Relaxed point defects in ZnSnO3 (R-3)

Each is one defect in a periodic cell, named by the atoms that it adds and removes. Nearby atoms may have rearranged, and its site needn't be the most stable one. Unless it was free, the lattice is the bulk crystal's, which may come from another functional.

One O vacancy (O47Sn16Zn16, charge +1, atomic moments summing to 0.7 μB), loosely relaxed in r2SCAN:
79
Lattice="-5.2996 -9.1791 0 -10.5991 0 0 -5.2996 -3.0597 -9.3725" pbc="T T T"
Sn -10.576 -9.19 -9.157
Sn -15.883 -9.161 -9.149
Sn -13.233 -4.601 -9.099
Sn -7.941 -4.584 -9.12
O -12.396 -9.323 -8.252
O -9.777 -7.53 -8.269
O -9.537 -10.68 -8.224
O -14.812 -10.634 -8.229
O -17.686 -9.364 -8.21
O -15.121 -7.517 -8.228
O -12.151 -6.088 -8.183
O -6.896 -6.083 -8.223
O -15.061 -4.751 -8.21
O -9.778 -4.755 -8.201
O -12.437 -2.963 -8.172
O -7.186 -2.919 -8.213
Zn -13.26 -7.663 -7.469
Zn -7.89 -7.676 -7.484
Zn -5.301 -3.053 -7.465
Zn -10.532 -2.992 -7.545
Zn -10.519 -6.34 -6.743
Zn -18.574 -10.709 -6.57
Zn -13.264 -10.708 -6.603
Zn -15.907 -6.1 -6.59
O -16.974 -7.672 -5.85
O -9.126 -3.134 -5.86
O -16.686 -10.87 -5.814
O -11.412 -10.844 -5.824
O -14.09 -9.029 -5.835
O -8.803 -9.017 -5.839
O -11.653 -7.692 -5.837
O -14.034 -6.258 -5.839
O -8.764 -6.253 -5.838
O -6.174 -4.429 -5.837
O -14.339 -3.08 -5.838
Sn -15.917 -9.154 -4.942
Sn -10.617 -9.199 -4.917
Sn -13.237 -4.575 -4.945
Sn -8 -4.593 -4.946
Sn -7.973 -7.655 -4.447
Sn -13.259 -7.646 -4.445
Sn -5.339 -3.074 -4.444
Sn -10.614 -2.984 -4.357
O -6.913 -9.151 -3.558
O -15.086 -7.8 -3.55
O -7.214 -5.983 -3.553
O -9.634 -4.574 -3.601
O -4.247 -4.563 -3.569
O -12.214 -9.136 -3.534
O -9.783 -7.829 -3.532
O -12.468 -5.991 -3.549
O -12.432 -3.194 -3.509
O -7.178 -3.227 -3.549
O -9.814 -1.355 -3.512
O -4.56 -1.421 -3.529
Zn -10.607 -6.144 -2.778
Zn -5.317 -6.117 -2.816
Zn -2.683 -1.495 -2.762
Zn -7.929 -1.515 -2.746
Zn -15.873 -9.171 -1.896
Zn -10.596 -9.172 -1.909
Zn -13.245 -4.602 -1.886
Zn -7.925 -4.59 -1.901
O -6.115 -7.485 -1.171
O -8.989 -6.146 -1.172
O -6.046 -4.713 -1.168
O -3.46 -2.889 -1.152
O -13.998 -9.316 -1.115
O -8.722 -9.306 -1.134
O -11.412 -7.496 -1.131
O -14.269 -6.168 -1.147
O -11.365 -4.705 -1.149
O -8.758 -2.908 -1.132
O -6.348 -1.558 -1.141
O -11.633 -1.547 -1.136
Sn -7.93 -7.637 -0.259
Sn -5.284 -3.051 -0.279
Sn -13.226 -7.66 -0.219
Sn -10.59 -3.049 -0.235

One Sn vacancy (O48Sn15Zn16, charge -4), relaxed in r2SCAN:
79
Lattice="-5.2996 -9.1791 0 -10.5991 0 0 -5.2996 -3.0597 -9.3725" pbc="T T T"
Sn -15.899 -9.181 -9.173
Sn -10.581 -9.2 -9.122
Sn -13.274 -4.598 -9.121
Sn -7.94 -4.566 -9.122
O -12.443 -9.279 -8.292
O -6.944 -6.139 -8.291
O -12.41 -2.946 -8.292
O -14.855 -10.656 -8.224
O -9.541 -10.69 -8.241
O -17.698 -9.348 -8.222
O -15.142 -7.541 -8.224
O -9.827 -7.526 -8.218
O -12.201 -6.087 -8.217
O -15.085 -4.759 -8.238
O -9.767 -4.751 -8.218
O -7.176 -2.917 -8.24
Zn -7.971 -7.65 -7.457
Zn -13.237 -7.632 -7.457
Zn -10.587 -3.081 -7.456
Zn -5.298 -3.059 -7.041
Zn -18.503 -10.678 -6.588
Zn -13.296 -10.686 -6.589
Zn -15.892 -6.173 -6.588
Zn -10.599 -6.121 -6.47
O -11.475 -10.752 -6.011
O -6.147 -4.564 -6.011
O -14.169 -3.045 -6.015
O -16.624 -10.827 -5.852
O -14.108 -8.987 -5.851
O -16.958 -7.726 -5.852
O -8.786 -9.015 -5.849
O -11.612 -7.741 -5.827
O -14.01 -6.243 -5.848
O -8.688 -6.191 -5.828
O -11.493 -4.431 -5.829
O -8.996 -3.104 -5.848
Sn -10.607 -9.39 -4.897
Sn -15.899 -9.18 -4.894
Sn -13.426 -4.476 -4.899
Sn -7.761 -4.495 -4.899
Sn -13.208 -7.62 -4.471
Sn -7.996 -7.633 -4.472
Sn -10.591 -3.112 -4.472
O -9.797 -7.766 -3.585
O -12.425 -5.992 -3.586
O -9.578 -4.607 -3.587
O -12.253 -9.152 -3.547
O -6.912 -9.127 -3.546
O -15.047 -7.811 -3.545
O -7.149 -6.038 -3.549
O -12.397 -3.173 -3.55
O -9.839 -1.424 -3.546
O -4.127 -4.634 -3.397
O -7.253 -3.295 -3.394
O -4.524 -1.259 -3.397
Zn -5.285 -6.047 -2.859
Zn -7.893 -1.584 -2.858
Zn -2.721 -1.555 -2.858
Zn -10.601 -6.123 -2.847
Zn -10.571 -9.226 -1.952
Zn -13.302 -4.592 -1.954
Zn -7.927 -4.549 -1.951
Zn -15.897 -9.18 -1.895
O -14.026 -9.316 -1.156
O -11.418 -7.514 -1.156
O -6.118 -7.49 -1.159
O -8.982 -6.136 -1.155
O -11.396 -4.714 -1.155
O -11.649 -1.555 -1.156
O -8.72 -9.271 -1.105
O -14.263 -6.172 -1.103
O -6.055 -4.734 -1.108
O -8.809 -2.922 -1.101
O -3.472 -2.88 -1.109
O -6.369 -1.57 -1.108
Sn -13.244 -7.675 -0.231
Sn -7.929 -7.636 -0.234
Sn -10.622 -3.053 -0.232
Sn -5.299 -3.06 -0.243

One Sn vacancy (O48Sn15Zn16, charge -3, atomic moments summing to 0.9 μB), loosely relaxed in r2SCAN:
79
Lattice="-5.2996 -9.1791 0 -10.5991 0 0 -5.2996 -3.0597 -9.3725" pbc="T T T"
Sn -15.898 -9.181 -9.161
Sn -10.583 -9.198 -9.126
Sn -13.27 -4.598 -9.122
Sn -7.94 -4.571 -9.126
O -12.442 -9.283 -8.291
O -6.94 -6.137 -8.289
O -12.415 -2.945 -8.29
O -14.854 -10.66 -8.222
O -9.544 -10.69 -8.244
O -17.702 -9.348 -8.222
O -15.139 -7.536 -8.223
O -9.829 -7.525 -8.222
O -12.197 -6.087 -8.221
O -15.081 -4.755 -8.241
O -9.768 -4.753 -8.222
O -7.174 -2.923 -8.241
Zn -7.971 -7.651 -7.463
Zn -13.235 -7.634 -7.462
Zn -10.588 -3.082 -7.462
Zn -5.3 -3.058 -7.059
Zn -18.503 -10.674 -6.594
Zn -13.301 -10.687 -6.595
Zn -15.887 -6.179 -6.596
Zn -10.599 -6.122 -6.489
O -11.485 -10.772 -5.99
O -6.123 -4.563 -5.994
O -14.187 -3.026 -5.991
O -16.624 -10.831 -5.85
O -14.105 -8.984 -5.849
O -8.794 -9.017 -5.843
O -16.962 -7.726 -5.848
O -11.616 -7.73 -5.822
O -14.005 -6.236 -5.846
O -8.696 -6.202 -5.827
O -11.48 -4.433 -5.824
O -8.989 -3.112 -5.839
Sn -10.62 -9.375 -4.92
Sn -15.898 -9.181 -4.897
Sn -13.409 -4.474 -4.925
Sn -7.766 -4.521 -4.935
Sn -13.216 -7.615 -4.469
Sn -7.994 -7.641 -4.469
Sn -10.587 -3.106 -4.47
O -9.801 -7.776 -3.576
O -12.436 -5.972 -3.574
O -7.156 -6.027 -3.551
O -9.548 -4.599 -3.57
O -12.4 -3.184 -3.551
O -12.245 -9.146 -3.549
O -6.913 -9.133 -3.544
O -15.049 -7.812 -3.543
O -9.834 -1.426 -3.543
O -4.127 -4.656 -3.4
O -7.281 -3.286 -3.395
O -4.516 -1.239 -3.396
Zn -10.599 -6.122 -2.823
Zn -5.297 -6.076 -2.841
Zn -2.7 -1.555 -2.846
Zn -7.91 -1.547 -2.834
Zn -15.899 -9.181 -1.886
Zn -10.58 -9.21 -1.937
Zn -13.282 -4.591 -1.946
Zn -7.933 -4.57 -1.932
O -14.023 -9.316 -1.16
O -11.419 -7.504 -1.161
O -6.12 -7.488 -1.163
O -8.988 -6.141 -1.158
O -11.387 -4.717 -1.158
O -11.65 -1.56 -1.161
O -8.723 -9.276 -1.111
O -14.264 -6.164 -1.111
O -6.059 -4.731 -1.123
O -8.801 -2.925 -1.111
O -3.472 -2.884 -1.124
O -6.367 -1.571 -1.122
Sn -13.246 -7.671 -0.235
Sn -7.931 -7.64 -0.233
Sn -10.618 -3.053 -0.234
Sn -5.297 -3.062 -0.247

One interstitial O atom (O49Sn16Zn16, charge -2), loosely relaxed in r2SCAN:
81
Lattice="-5.2996 -9.1791 0 -10.5991 0 0 -5.2996 -3.0597 -9.3725" pbc="T T T"
Sn -10.611 -9.152 -9.181
Sn -15.925 -9.175 -9.123
Sn -13.273 -4.602 -9.107
Sn -7.847 -4.56 -8.828
O -7.021 -6.435 -8.561
O -12.453 -11.847 -8.342
O -12.44 -9.243 -8.287
O -14.864 -10.65 -8.234
O -9.603 -10.678 -8.2
O -17.709 -9.388 -8.157
O -15.132 -7.524 -8.226
O -9.854 -7.517 -8.204
O -12.197 -6.062 -8.2
O -15.09 -4.775 -8.196
O -12.516 -2.959 -8.158
O -9.775 -4.718 -8.147
Zn -13.263 -7.617 -7.477
Zn -7.983 -7.708 -7.415
Zn -5.383 -3.066 -7.424
Zn -10.599 -3.022 -7.445
O -6.891 -4.572 -6.915
Zn -13.231 -10.71 -6.661
Zn -18.558 -10.779 -6.527
Zn -10.613 -6.135 -6.54
Zn -15.943 -6.006 -6.545
O -11.353 -10.965 -5.768
O -16.647 -10.831 -5.831
O -8.789 -9.09 -5.794
O -14.08 -9.026 -5.841
O -11.626 -7.755 -5.847
O -16.975 -7.681 -5.806
O -8.764 -6.328 -5.786
O -13.958 -6.224 -5.814
O -11.404 -4.424 -5.8
O -8.962 -3.05 -5.81
O -14.292 -3.142 -5.736
Sn -7.81 -4.628 -5.057
Sn -10.619 -9.25 -4.904
Sn -15.901 -9.165 -4.919
O -5.728 -4.953 -4.872
Sn -13.179 -4.594 -4.804
Sn -13.229 -7.66 -4.468
Sn -7.995 -7.691 -4.402
Sn -10.515 -3.043 -4.442
Sn -5.205 -3.105 -4.246
O -15.063 -7.766 -3.554
O -12.379 -6.065 -3.566
O -9.476 -4.549 -3.593
O -12.224 -9.176 -3.546
O -6.895 -9.165 -3.515
O -9.818 -7.861 -3.506
O -7.123 -3.198 -3.525
O -12.305 -3.149 -3.509
O -9.813 -1.356 -3.51
O -4.501 -1.388 -3.466
O -7.362 -6.083 -3.389
O -3.974 -4.453 -3.233
Zn -5.354 -6.022 -3.043
Zn -10.537 -6.078 -2.807
Zn -7.95 -1.531 -2.774
Zn -2.606 -1.528 -2.602
Zn -7.932 -4.569 -1.975
Zn -15.901 -9.132 -1.871
Zn -10.568 -9.166 -1.848
Zn -13.252 -4.504 -1.685
O -6.119 -7.419 -1.214
O -9.048 -6.103 -1.163
O -11.321 -4.764 -1.242
O -6.047 -4.637 -1.165
O -14.032 -9.303 -1.111
O -8.715 -9.302 -1.094
O -11.452 -7.531 -1.079
O -8.783 -2.9 -1.142
O -3.471 -2.769 -1.072
O -6.359 -1.534 -1.106
O -14.234 -6.137 -1.047
O -11.622 -1.496 -1.026
Sn -7.97 -7.579 -0.339
Sn -10.608 -3.094 -0.261
Sn -13.266 -7.665 -0.167
Sn -5.268 -3.007 -0.195

One interstitial Zn atom (O48Sn16Zn17, charge +2), loosely relaxed in r2SCAN:
81
Lattice="-5.2996 -9.1791 0 -10.5991 0 0 -5.2996 -3.0597 -9.3725" pbc="T T T"
Sn -15.925 -9.189 -9.175
Sn -10.567 -9.198 -9.168
Sn -13.24 -4.552 -9.167
Sn -7.945 -4.588 -9.164
O -9.542 -10.695 -8.274
O -14.832 -10.646 -8.275
O -17.735 -9.328 -8.28
O -12.44 -9.235 -8.299
O -15.026 -7.55 -8.299
O -9.854 -7.519 -8.274
O -12.272 -6.155 -8.296
O -6.883 -6.092 -8.262
O -15.052 -4.774 -8.273
O -9.779 -4.756 -8.261
O -12.456 -2.916 -8.274
O -7.176 -2.914 -8.26
Zn -7.965 -7.653 -7.528
Zn -5.282 -3.074 -7.525
Zn -10.588 -3.037 -7.528
Zn -13.253 -7.658 -7.044
Zn -18.552 -10.713 -6.617
Zn -13.249 -10.72 -6.608
Zn -15.906 -6.121 -6.61
Zn -10.598 -6.121 -6.615
O -8.703 -6.29 -5.957
O -6.107 -4.398 -5.956
O -9.042 -3.095 -5.955
O -16.67 -10.84 -5.884
O -11.375 -10.798 -5.883
O -8.785 -9.024 -5.883
O -16.909 -7.708 -5.886
O -11.467 -4.461 -5.881
O -14.3 -3.102 -5.883
O -14.032 -9.051 -5.754
O -11.654 -7.634 -5.756
O -14.069 -6.284 -5.756
Sn -7.951 -4.595 -5.168
Sn -15.9 -9.205 -4.941
Sn -10.586 -9.174 -4.94
Sn -13.269 -4.589 -4.943
Sn -7.934 -7.663 -4.52
Sn -10.616 -3.078 -4.517
Sn -5.307 -3.047 -4.516
Sn -13.252 -7.659 -4.29
O -7.131 -5.97 -3.705
O -9.549 -4.618 -3.702
O -7.172 -3.206 -3.697
O -6.906 -9.147 -3.576
O -9.736 -7.79 -3.574
O -4.293 -4.543 -3.575
O -12.419 -3.228 -3.574
O -9.827 -1.452 -3.573
O -4.532 -1.412 -3.574
O -12.16 -9.156 -3.5
O -15.096 -7.854 -3.501
O -12.504 -5.96 -3.501
Zn -10.613 -6.127 -2.862
Zn -5.289 -6.13 -2.846
Zn -7.95 -1.538 -2.843
Zn -2.65 -1.534 -2.84
Zn -7.943 -4.618 -2.411
Zn -15.907 -9.166 -1.929
Zn -10.6 -9.195 -1.93
Zn -13.227 -4.583 -1.93
O -14.014 -9.319 -1.195
O -8.733 -9.318 -1.18
O -11.411 -7.476 -1.202
O -6.138 -7.461 -1.184
O -14.307 -6.145 -1.197
O -8.912 -6.078 -1.16
O -11.336 -4.713 -1.187
O -6.164 -4.686 -1.159
O -8.75 -2.994 -1.157
O -3.454 -2.904 -1.183
O -6.357 -1.585 -1.181
O -11.648 -1.539 -1.182
Sn -7.949 -7.68 -0.288
Sn -13.243 -7.647 -0.293
Sn -10.623 -3.036 -0.29
Sn -5.263 -3.044 -0.289
Zn -7.945 -4.579 -0.043

One interstitial Sn atom (O48Sn17Zn16, charge +4), loosely relaxed in r2SCAN:
81
Lattice="-5.2996 -9.1791 0 -10.5991 0 0 -5.2996 -3.0597 -9.3725" pbc="T T T"
Sn -15.962 -9.184 -9.154
Sn -10.568 -9.228 -9.159
Zn -13.257 -7.648 -9.204
Sn -7.95 -4.592 -9.18
Sn -13.223 -4.537 -9.154
O -9.545 -10.726 -8.291
O -14.826 -10.619 -8.307
O -17.771 -9.326 -8.287
O -12.431 -9.254 -8.276
O -15.056 -7.558 -8.273
O -9.891 -7.53 -8.307
O -12.267 -6.137 -8.277
O -6.899 -6.093 -8.252
O -15.034 -4.805 -8.304
O -9.777 -4.753 -8.253
O -12.442 -2.9 -8.287
O -7.178 -2.925 -8.253
Zn -5.272 -3.098 -7.552
Zn -7.998 -7.658 -7.55
Zn -10.583 -3.02 -7.547
Zn -13.236 -7.666 -6.929
Zn -18.548 -10.711 -6.627
Zn -13.234 -10.699 -6.612
Zn -15.886 -6.144 -6.611
Zn -10.62 -6.117 -6.616
O -8.714 -6.316 -5.976
O -6.075 -4.394 -5.979
O -9.055 -3.072 -5.976
O -16.661 -10.831 -5.899
O -11.385 -10.797 -5.855
O -8.787 -9.02 -5.899
O -16.9 -7.692 -5.852
O -11.454 -4.466 -5.856
O -14.292 -3.106 -5.901
O -14.017 -9.062 -5.716
O -11.639 -7.617 -5.717
O -14.074 -6.285 -5.723
Sn -7.947 -4.596 -5.355
Sn -15.898 -9.21 -4.933
Sn -10.572 -9.17 -4.933
Sn -13.27 -4.578 -4.937
Sn -7.928 -7.682 -4.531
Sn -10.632 -3.066 -4.532
Sn -5.284 -3.033 -4.533
Sn -13.247 -7.653 -4.248
O -7.121 -5.927 -3.714
O -9.521 -4.642 -3.711
O -7.206 -3.208 -3.711
O -6.899 -9.144 -3.565
O -9.711 -7.774 -3.568
O -4.313 -4.531 -3.575
O -12.414 -3.23 -3.567
O -9.821 -1.476 -3.57
O -4.532 -1.41 -3.567
O -12.124 -9.124 -3.474
O -15.084 -7.889 -3.474
O -12.534 -5.943 -3.477
Zn -10.683 -6.186 -2.867
Zn -5.199 -6.163 -2.868
Zn -2.648 -1.537 -2.854
Zn -7.96 -1.428 -2.867
Sn -7.949 -4.592 -2.403
Zn -15.93 -9.168 -1.915
Zn -10.592 -9.209 -1.918
Zn -13.224 -4.572 -1.918
O -14.015 -9.345 -1.204
O -8.733 -9.313 -1.181
O -11.401 -7.466 -1.204
O -6.153 -7.436 -1.199
O -14.331 -6.142 -1.206
O -8.85 -6.027 -1.184
O -11.316 -4.725 -1.196
O -6.253 -4.652 -1.185
O -8.745 -3.092 -1.182
O -3.466 -2.908 -1.185
O -6.382 -1.608 -1.196
O -11.646 -1.549 -1.182
Sn -13.25 -7.651 -0.311
Sn -7.942 -7.692 -0.282
Sn -10.645 -3.047 -0.279
Sn -5.264 -3.031 -0.283

One interstitial Sn atom (O48Sn17Zn16, charge +2), loosely relaxed in r2SCAN:
81
Lattice="-5.2996 -9.1791 0 -10.5991 0 0 -5.2996 -3.0597 -9.3725" pbc="T T T"
Zn -13.236 -7.656 -9.222
Sn -7.945 -4.596 -9.169
Sn -15.949 -9.193 -9.145
Sn -10.56 -9.231 -9.149
Sn -13.223 -4.543 -9.147
O -9.531 -10.732 -8.287
O -14.824 -10.639 -8.284
O -17.767 -9.333 -8.286
O -12.432 -9.267 -8.27
O -15.04 -7.554 -8.267
O -9.874 -7.531 -8.295
O -12.259 -6.142 -8.264
O -15.039 -4.798 -8.287
O -12.437 -2.899 -8.288
O -7.169 -2.93 -8.252
O -6.891 -6.102 -8.245
O -9.777 -4.757 -8.248
Zn -7.994 -7.667 -7.542
Zn -5.268 -3.095 -7.545
Zn -10.587 -3.026 -7.538
Zn -13.265 -7.643 -6.936
Zn -18.548 -10.71 -6.641
Zn -13.235 -10.688 -6.628
Zn -15.893 -6.143 -6.62
Zn -10.63 -6.116 -6.623
O -8.726 -6.323 -5.981
O -6.063 -4.391 -5.983
O -9.067 -3.053 -5.984
O -16.677 -10.83 -5.89
O -11.383 -10.793 -5.871
O -8.785 -9.023 -5.899
O -16.905 -7.7 -5.869
O -11.464 -4.457 -5.868
O -14.292 -3.095 -5.898
O -14.019 -9.056 -5.715
O -11.652 -7.613 -5.722
O -14.09 -6.28 -5.71
Sn -7.952 -4.588 -5.382
Sn -15.901 -9.209 -4.936
Sn -10.579 -9.167 -4.943
Sn -13.275 -4.574 -4.938
Sn -7.931 -7.677 -4.531
Sn -10.633 -3.066 -4.526
Sn -5.29 -3.028 -4.532
Sn -13.249 -7.653 -4.241
O -7.106 -5.933 -3.737
O -9.541 -4.652 -3.723
O -7.214 -3.195 -3.735
O -6.903 -9.144 -3.564
O -9.72 -7.78 -3.572
O -4.311 -4.526 -3.569
O -12.422 -3.225 -3.564
O -9.826 -1.468 -3.565
O -4.53 -1.404 -3.569
O -12.128 -9.134 -3.476
O -15.094 -7.883 -3.475
O -12.525 -5.938 -3.479
Zn -10.674 -6.18 -2.851
Zn -5.208 -6.156 -2.853
Zn -2.653 -1.532 -2.838
Zn -7.965 -1.435 -2.848
Sn -7.951 -4.594 -2.415
Zn -15.927 -9.17 -1.92
Zn -10.592 -9.215 -1.924
Zn -13.216 -4.572 -1.92
O -14.019 -9.345 -1.205
O -8.736 -9.33 -1.184
O -11.393 -7.471 -1.209
O -6.144 -7.443 -1.198
O -14.323 -6.138 -1.21
O -8.87 -6.049 -1.177
O -11.319 -4.727 -1.188
O -6.227 -4.663 -1.178
O -8.744 -3.061 -1.172
O -3.449 -2.908 -1.184
O -6.377 -1.605 -1.198
O -11.648 -1.544 -1.182
Sn -13.244 -7.652 -0.325
Sn -7.946 -7.702 -0.286
Sn -10.637 -3.041 -0.282
Sn -5.255 -3.035 -0.286

One interstitial Sn atom (O48Sn17Zn16, charge +3, atomic moments summing to 0.8 μB), loosely relaxed in r2SCAN:
81
Lattice="-5.2996 -9.1791 0 -10.5991 0 0 -5.2996 -3.0597 -9.3725" pbc="T T T"
Sn -10.56 -9.234 -9.151
Zn -13.238 -7.656 -9.213
Sn -7.947 -4.595 -9.175
Sn -15.955 -9.19 -9.148
Sn -13.221 -4.54 -9.149
O -9.535 -10.732 -8.287
O -14.823 -10.63 -8.296
O -17.768 -9.33 -8.286
O -12.43 -9.266 -8.275
O -15.043 -7.557 -8.271
O -9.882 -7.531 -8.302
O -12.262 -6.141 -8.27
O -15.035 -4.802 -8.295
O -12.436 -2.9 -8.288
O -7.172 -2.931 -8.253
O -6.893 -6.098 -8.247
O -9.776 -4.757 -8.25
Zn -7.995 -7.663 -7.544
Zn -5.271 -3.097 -7.546
Zn -10.583 -3.025 -7.541
Zn -13.262 -7.644 -6.933
Zn -18.549 -10.71 -6.635
Zn -13.236 -10.69 -6.625
Zn -15.893 -6.141 -6.617
Zn -10.626 -6.117 -6.621
O -8.72 -6.318 -5.979
O -6.071 -4.391 -5.98
O -9.063 -3.061 -5.981
O -16.671 -10.829 -5.894
O -11.386 -10.795 -5.865
O -8.788 -9.02 -5.9
O -16.905 -7.695 -5.863
O -11.46 -4.461 -5.862
O -14.293 -3.1 -5.898
O -14.02 -9.057 -5.718
O -11.649 -7.615 -5.723
O -14.087 -6.278 -5.714
Sn -7.952 -4.589 -5.368
Sn -15.901 -9.208 -4.935
Sn -10.577 -9.169 -4.94
Sn -13.273 -4.574 -4.936
Sn -7.932 -7.679 -4.531
Sn -10.634 -3.064 -4.529
Sn -5.288 -3.028 -4.532
Sn -13.249 -7.653 -4.247
O -7.116 -5.93 -3.725
O -9.532 -4.646 -3.716
O -7.21 -3.202 -3.722
O -6.902 -9.142 -3.565
O -9.718 -7.776 -3.572
O -4.314 -4.527 -3.57
O -12.418 -3.226 -3.564
O -9.824 -1.47 -3.567
O -4.533 -1.405 -3.568
O -12.128 -9.13 -3.476
O -15.09 -7.885 -3.475
O -12.53 -5.941 -3.478
Zn -10.679 -6.183 -2.855
Zn -5.206 -6.159 -2.856
Zn -7.963 -1.432 -2.852
Zn -2.652 -1.532 -2.843
Sn -7.951 -4.593 -2.409
Zn -15.927 -9.171 -1.92
Zn -10.592 -9.214 -1.923
Zn -13.218 -4.572 -1.92
O -14.015 -9.346 -1.205
O -8.734 -9.324 -1.185
O -11.395 -7.47 -1.208
O -6.146 -7.441 -1.198
O -14.326 -6.14 -1.208
O -8.859 -6.041 -1.181
O -11.316 -4.727 -1.191
O -6.239 -4.659 -1.18
O -8.743 -3.077 -1.177
O -3.456 -2.91 -1.185
O -6.379 -1.608 -1.196
O -11.646 -1.547 -1.182
Sn -13.245 -7.652 -0.317
Sn -7.942 -7.703 -0.285
Sn -10.639 -3.044 -0.281
Sn -5.256 -3.032 -0.285

O in place of one Zn atom (O49Sn16Zn15, charge +2), loosely relaxed in r2SCAN:
80
Lattice="-5.2996 -9.1791 0 -10.5991 0 0 -5.2996 -3.0597 -9.3725" pbc="T T T"
Sn -10.695 -9.056 -9.274
Sn -15.88 -9.147 -9.081
Sn -13.255 -4.585 -9.106
Sn -7.932 -4.61 -9.131
O -9.845 -7.533 -8.262
O -9.958 -11.117 -8.2
O -14.826 -10.669 -8.201
O -17.762 -9.407 -8.224
O -12.407 -9.313 -8.245
O -15.115 -7.483 -8.202
O -12.185 -6.073 -8.226
O -6.91 -6.106 -8.23
O -15.074 -4.788 -8.192
O -9.753 -4.732 -8.218
O -12.526 -2.888 -8.209
O -7.184 -2.888 -8.194
O -5.314 -2.865 -7.692
Zn -7.975 -7.658 -7.476
Zn -13.232 -7.632 -7.419
Zn -10.59 -3.066 -7.423
Zn -15.902 -6.099 -6.594
Zn -10.602 -6.106 -6.579
Zn -18.446 -10.737 -6.496
Zn -13.273 -10.711 -6.546
O -8.795 -9.061 -5.899
O -16.604 -10.841 -5.831
O -11.442 -10.793 -5.79
O -14.061 -9.002 -5.834
O -16.942 -7.707 -5.85
O -11.639 -7.666 -5.817
O -8.731 -6.277 -5.841
O -14.003 -6.241 -5.819
O -11.409 -4.417 -5.821
O -14.216 -3.057 -5.785
O -8.993 -3.114 -5.83
O -6.133 -4.528 -5.749
Sn -15.874 -9.171 -4.92
Sn -10.601 -9.171 -4.922
Sn -13.22 -4.59 -4.904
Sn -7.953 -4.62 -4.924
Sn -7.944 -7.68 -4.475
Sn -5.302 -3.076 -4.541
Sn -13.238 -7.639 -4.43
Sn -10.569 -3.057 -4.414
O -6.901 -9.172 -3.555
O -7.113 -3.223 -3.554
O -4.542 -1.418 -3.551
O -12.205 -9.129 -3.502
O -15.068 -7.798 -3.52
O -9.748 -7.837 -3.538
O -12.478 -5.995 -3.486
O -7.219 -6.034 -3.515
O -9.538 -4.562 -3.51
O -4.228 -4.542 -3.526
O -12.382 -3.225 -3.507
O -9.8 -1.386 -3.525
Zn -5.331 -6.084 -2.957
Zn -10.574 -6.133 -2.775
Zn -7.913 -1.552 -2.803
Zn -2.665 -1.557 -2.813
Zn -10.543 -9.218 -1.96
Zn -15.913 -9.176 -1.942
Zn -13.265 -4.58 -1.916
Zn -7.971 -4.541 -1.947
O -11.297 -7.486 -1.164
O -6.072 -4.623 -1.23
O -3.473 -2.885 -1.159
O -14.067 -9.271 -1.078
O -8.692 -9.302 -1.115
O -6.132 -7.49 -1.126
O -8.995 -6.09 -1.123
O -11.401 -4.741 -1.107
O -8.789 -2.861 -1.138
O -11.635 -1.538 -1.12
O -6.371 -1.502 -1.131
O -14.291 -6.217 -1.024
Sn -13.09 -7.675 -0.353
Sn -7.981 -7.607 -0.273
Sn -10.62 -3.07 -0.262
Sn -5.294 -2.987 -0.26

O in place of one Zn atom (O49Sn16Zn15, charge -2), loosely relaxed in r2SCAN:
80
Lattice="-5.2996 -9.1791 0 -10.5991 0 0 -5.2996 -3.0597 -9.3725" pbc="T T T"
Sn -15.885 -9.209 -9.154
Sn -13.272 -4.473 -9.15
Sn -10.609 -9.165 -9.112
Sn -7.945 -4.557 -9.09
O -15.038 -3.756 -8.351
O -9.424 -10.501 -8.254
O -17.687 -9.275 -8.265
O -15.113 -7.61 -8.251
O -12.391 -2.849 -8.278
O -14.875 -10.672 -8.235
O -12.439 -9.293 -8.24
O -9.864 -7.479 -8.207
O -6.972 -6.129 -8.244
O -12.245 -6.007 -8.232
O -9.791 -4.737 -8.199
O -7.329 -2.886 -8.211
O -15.034 -5.236 -8.003
Zn -7.986 -7.675 -7.466
Zn -13.268 -7.604 -7.471
Zn -10.585 -3.032 -7.447
Zn -18.659 -10.766 -6.679
Zn -13.189 -10.776 -6.64
Zn -10.606 -6.096 -6.583
Zn -15.975 -6.089 -6.449
O -16.716 -10.834 -5.811
O -11.423 -10.758 -5.776
O -14.082 -9.06 -5.809
O -8.776 -8.994 -5.838
O -16.954 -7.686 -5.813
O -11.657 -7.655 -5.834
O -14.032 -6.27 -5.78
O -8.745 -6.232 -5.785
O -11.442 -4.437 -5.786
O -9.035 -3.092 -5.796
O -6.208 -4.482 -5.744
O -14.2 -3.072 -5.716
Sn -15.91 -9.193 -4.907
Sn -10.599 -9.153 -4.927
Sn -13.261 -4.606 -4.871
Sn -7.989 -4.578 -4.854
Sn -5.314 -3.041 -4.583
Sn -13.268 -7.666 -4.44
Sn -7.95 -7.651 -4.429
Sn -10.633 -3.044 -4.424
O -4.551 -1.4 -3.553
O -6.919 -9.155 -3.526
O -12.185 -9.109 -3.526
O -15.098 -7.797 -3.548
O -9.775 -7.794 -3.537
O -12.486 -6.012 -3.523
O -7.204 -6.007 -3.488
O -9.579 -4.531 -3.484
O -4.295 -4.528 -3.541
O -12.415 -3.23 -3.456
O -7.12 -3.196 -3.52
O -9.842 -1.401 -3.514
Zn -10.615 -6.12 -2.777
Zn -5.301 -6.095 -2.779
Zn -7.932 -1.506 -2.817
Zn -2.7 -1.52 -2.781
Zn -10.602 -9.182 -1.92
Zn -13.274 -4.523 -1.889
Zn -15.864 -9.189 -1.786
Zn -7.956 -4.538 -1.85
O -13.916 -9.208 -1.298
O -8.726 -9.305 -1.187
O -11.415 -7.466 -1.192
O -8.978 -6.153 -1.164
O -14.322 -6.078 -1.205
O -11.382 -4.735 -1.175
O -6.354 -1.539 -1.151
O -6.115 -7.481 -1.138
O -6.097 -4.684 -1.114
O -3.503 -2.857 -1.124
O -8.817 -2.829 -1.121
O -11.629 -1.571 -1.096
Sn -13.246 -7.564 -0.284
Sn -7.945 -7.656 -0.237
Sn -10.64 -3.122 -0.223
Sn -5.328 -3.023 -0.219
